Relaxed structures from a DFT study of these cases:
- C in place of one Co atom in the top plane of the ferromagnetic Co(0001) surface
- C in place of one Co atom 1.9 Å below the ferromagnetic Co(0001) surface
- C in place of one Co atom 4.0 Å below the ferromagnetic Co(0001) surface

They can include metastable forms, forms that only their symmetry keeps from distorting, and reference structures, such as a clean host or a free molecule. Many lattices were held, and may come from another functional. Learned potentials proposed many of the starting structures, and made any amorphous part.

A slab (1 C and 53 Co atoms, net moment 82.2 μB), relaxed in rev-vdW-DF2 with the first 18 atoms held:
54
Lattice="7.4199 0 0 -3.7099 6.4258 0 0 0 23.5" pbc="T T F"
Co 0 1.428 5.5
Co 2.473 1.428 5.5
Co 4.947 1.428 5.5
Co -1.237 3.57 5.5
Co 1.237 3.57 5.5
Co 3.71 3.57 5.5
Co -2.473 5.712 5.5
Co 0 5.712 5.5
Co 2.473 5.712 5.5
Co 1.237 0.714 7.497
Co 3.71 0.714 7.497
Co 6.183 0.714 7.497
Co 0 2.856 7.497
Co 2.473 2.856 7.497
Co 4.947 2.856 7.497
Co -1.237 4.998 7.497
Co 1.237 4.998 7.497
Co 3.71 4.998 7.497
Co 0.001 1.429 9.516
Co 2.473 1.425 9.515
Co 4.945 1.429 9.517
Co -1.236 3.574 9.52
Co 1.237 3.57 9.514
Co 3.71 3.57 9.514
Co -2.472 5.713 9.512
Co -0.001 5.713 9.512
Co 2.473 5.715 9.51
Co 1.23 0.713 11.499
Co 3.716 0.713 11.499
Co 6.183 0.714 11.492
Co -0.002 2.856 11.495
Co 2.473 2.851 11.496
Co 4.949 2.856 11.495
Co -1.237 4.997 11.492
Co 1.239 4.996 11.49
Co 3.707 4.996 11.489
Co -0.012 1.437 13.513
Co 2.474 1.431 13.512
Co 4.96 1.437 13.512
Co -1.236 3.569 13.519
Co 1.243 3.572 13.498
Co 3.705 3.572 13.497
Co -2.483 5.689 13.508
Co 0.01 5.688 13.508
Co 2.474 5.705 13.508
C -1.237 6.111 14.837
Co -0.014 2.878 15.44
Co 4.961 2.878 15.44
Co 6.184 0.738 15.461
Co 1.165 0.793 15.503
Co 3.783 0.792 15.502
Co 2.474 2.886 15.46
Co 1.266 5.012 15.453
Co 3.683 5.011 15.453

A slab (1 C and 53 Co atoms, net moment 82 μB), relaxed in rev-vdW-DF2 with the first 18 atoms held:
54
Lattice="7.4199 0 0 -3.7099 6.4258 0 0 0 23.5" pbc="T T F"
Co 0 1.428 5.5
Co 2.473 1.428 5.5
Co 4.947 1.428 5.5
Co -1.237 3.57 5.5
Co 1.237 3.57 5.5
Co 3.71 3.57 5.5
Co -2.473 5.712 5.5
Co 0 5.712 5.5
Co 2.473 5.712 5.5
Co 1.237 0.714 7.497
Co 3.71 0.714 7.497
Co 6.183 0.714 7.497
Co 0 2.856 7.497
Co 2.473 2.856 7.497
Co 4.947 2.856 7.497
Co -1.237 4.998 7.497
Co 1.237 4.998 7.497
Co 3.71 4.998 7.497
Co 0 1.426 9.49
Co 2.471 1.424 9.523
Co 4.949 1.424 9.523
Co -1.231 3.567 9.519
Co 1.231 3.567 9.519
Co 3.71 3.571 9.509
Co -2.472 5.717 9.517
Co 0 5.713 9.509
Co 2.472 5.717 9.517
Co 1.223 0.726 11.496
Co 3.71 0.712 11.493
Co 6.197 0.727 11.496
Co 0 2.828 11.511
Co 2.472 2.854 11.492
Co 4.948 2.854 11.492
Co -1.23 4.995 11.486
Co 1.23 4.995 11.486
Co 3.71 4.991 11.488
Co 2.486 1.438 13.506
Co 4.934 1.438 13.506
Co -1.22 3.561 13.493
Co 1.22 3.561 13.493
Co 3.71 3.565 13.502
Co -2.437 5.712 13.471
Co 0 5.699 13.513
Co 2.437 5.712 13.471
C 0 0.174 14.498
Co 3.71 0.718 15.439
Co 0 2.848 15.428
Co 2.479 2.86 15.437
Co 4.941 2.86 15.437
Co -1.212 4.977 15.478
Co 1.212 4.977 15.478
Co 3.71 4.956 15.492
Co 1.322 0.77 15.563
Co 6.098 0.769 15.563

A slab (1 C and 53 Co atoms, net moment 82.5 μB), relaxed in rev-vdW-DF2 with the first 18 atoms held:
54
Lattice="7.4199 0 0 -3.7099 6.4258 0 0 0 23.5" pbc="T T F"
Co 0 1.428 5.5
Co 2.473 1.428 5.5
Co 4.947 1.428 5.5
Co -1.237 3.57 5.5
Co 1.237 3.57 5.5
Co 3.71 3.57 5.5
Co -2.473 5.712 5.5
Co 0 5.712 5.5
Co 2.473 5.712 5.5
Co 1.237 0.714 7.497
Co 3.71 0.714 7.497
Co 6.183 0.714 7.497
Co 0 2.856 7.497
Co 2.473 2.856 7.497
Co 4.947 2.856 7.497
Co -1.237 4.998 7.497
Co 1.237 4.998 7.497
Co 3.71 4.998 7.497
Co 0.006 1.424 9.5
Co 2.471 1.425 9.521
Co 4.94 1.421 9.51
Co -1.234 3.579 9.51
Co 1.249 3.571 9.499
Co 3.716 3.566 9.514
Co -2.472 5.716 9.521
Co 0.001 5.711 9.517
Co 2.478 5.7 9.5
Co 1.232 0.717 11.513
Co 3.688 0.707 11.497
Co 6.181 0.667 11.475
Co 0.04 2.881 11.475
Co 2.473 2.862 11.503
Co 4.936 2.862 11.503
Co -1.241 5.02 11.497
Co 1.237 4.998 11.5
Co 3.704 4.994 11.503
C -1.088 2.056 12.646
Co 2.436 1.439 13.523
Co 1.228 3.593 13.535
Co 3.67 3.593 13.543
Co -2.502 5.738 13.523
Co -0.024 5.726 13.541
Co 2.448 5.707 13.535
Co 4.883 1.415 13.579
Co -1.258 3.632 13.579
Co 1.169 0.752 15.41
Co 3.66 0.727 15.515
Co 6.165 0.726 15.473
Co -0.02 2.865 15.473
Co 2.441 2.87 15.478
Co 4.905 2.88 15.504
Co -1.273 5.034 15.516
Co 1.204 5.016 15.5
Co 3.682 5.018 15.477

A slab (1 C and 53 Co atoms, net moment 82.1 μB), relaxed in rev-vdW-DF2 with the first 18 atoms held:
54
Lattice="7.4199 0 0 -3.7099 6.4258 0 0 0 23.5" pbc="T T F"
Co 0 1.428 5.5
Co 2.473 1.428 5.5
Co 4.947 1.428 5.5
Co -1.237 3.57 5.5
Co 1.237 3.57 5.5
Co 3.71 3.57 5.5
Co -2.473 5.712 5.5
Co 0 5.712 5.5
Co 2.473 5.712 5.5
Co 1.237 0.714 7.497
Co 3.71 0.714 7.497
Co 6.183 0.714 7.497
Co 0 2.856 7.497
Co 2.473 2.856 7.497
Co 4.947 2.856 7.497
Co -1.237 4.998 7.497
Co 1.237 4.998 7.497
Co 3.71 4.998 7.497
Co -0.003 1.426 9.52
Co 2.464 1.429 9.525
Co 4.937 1.405 9.52
Co -1.2 3.546 9.487
Co 1.233 3.561 9.525
Co 3.698 3.563 9.518
Co -0.004 5.71 9.538
Co 2.448 5.715 9.519
Co -2.476 5.756 9.487
C -2.305 4.381 10.671
Co 1.214 0.719 11.514
Co 3.685 0.679 11.51
Co 6.158 0.699 11.505
Co -0.007 2.833 11.514
Co 2.443 2.838 11.513
Co 1.193 4.993 11.51
Co 4.928 2.798 11.571
Co 3.65 5.011 11.571
Co -0.033 1.409 13.534
Co 2.441 1.405 13.532
Co 4.916 1.394 13.547
Co -1.264 3.557 13.541
Co 1.201 3.553 13.532
Co -2.498 5.694 13.541
Co -0.049 5.684 13.513
Co 2.429 5.703 13.547
Co 3.67 3.547 13.553
Co 1.204 0.694 15.469
Co 3.674 0.687 15.47
Co 6.153 0.697 15.488
Co -0.033 2.838 15.469
Co 2.439 2.836 15.483
Co 4.918 2.837 15.479
Co -1.272 4.977 15.49
Co 1.195 4.98 15.47
Co 3.679 4.982 15.479

A slab (1 C and 53 Co atoms, net moment 82.6 μB), relaxed in rev-vdW-DF2 with the first 18 atoms held:
54
Lattice="7.4199 0 0 -3.7099 6.4258 0 0 0 23.5" pbc="T T F"
Co 0 1.428 5.5
Co 2.473 1.428 5.5
Co 4.947 1.428 5.5
Co -1.237 3.57 5.5
Co 1.237 3.57 5.5
Co 3.71 3.57 5.5
Co -2.473 5.712 5.5
Co 0 5.712 5.5
Co 2.473 5.712 5.5
Co 1.237 0.714 7.497
Co 3.71 0.714 7.497
Co 6.183 0.714 7.497
Co 0 2.856 7.497
Co 2.473 2.856 7.497
Co 4.947 2.856 7.497
Co -1.237 4.998 7.497
Co 1.237 4.998 7.497
Co 3.71 4.998 7.497
Co 0 1.428 9.508
Co 2.472 1.422 9.516
Co 4.945 1.414 9.499
Co -1.231 3.584 9.509
Co 1.23 3.572 9.516
Co 3.7 3.564 9.497
Co -2.458 5.71 9.509
Co -0.026 5.697 9.543
Co 2.461 5.718 9.499
Co 1.241 0.733 11.489
Co 3.714 0.701 11.494
Co 6.188 0.717 11.493
Co 4.957 2.819 11.453
Co 0.018 2.85 11.489
Co 2.468 2.853 11.486
Co 1.228 5.008 11.494
Co 3.683 5.025 11.453
C -2.274 4.399 12.361
Co 0.033 1.447 13.535
Co 4.976 1.422 13.528
Co 2.507 1.45 13.525
Co 1.272 3.589 13.525
Co 3.73 3.582 13.522
Co 0.035 5.732 13.517
Co 2.483 5.74 13.528
Co -1.155 3.565 13.551
Co -2.437 5.785 13.551
Co 3.741 0.728 15.471
Co 6.216 0.733 15.477
Co 1.274 0.75 15.498
Co 0.05 2.87 15.499
Co 2.514 2.88 15.478
Co 4.983 2.865 15.478
Co -1.199 5.02 15.494
Co 1.264 5.018 15.471
Co 3.736 5.025 15.478
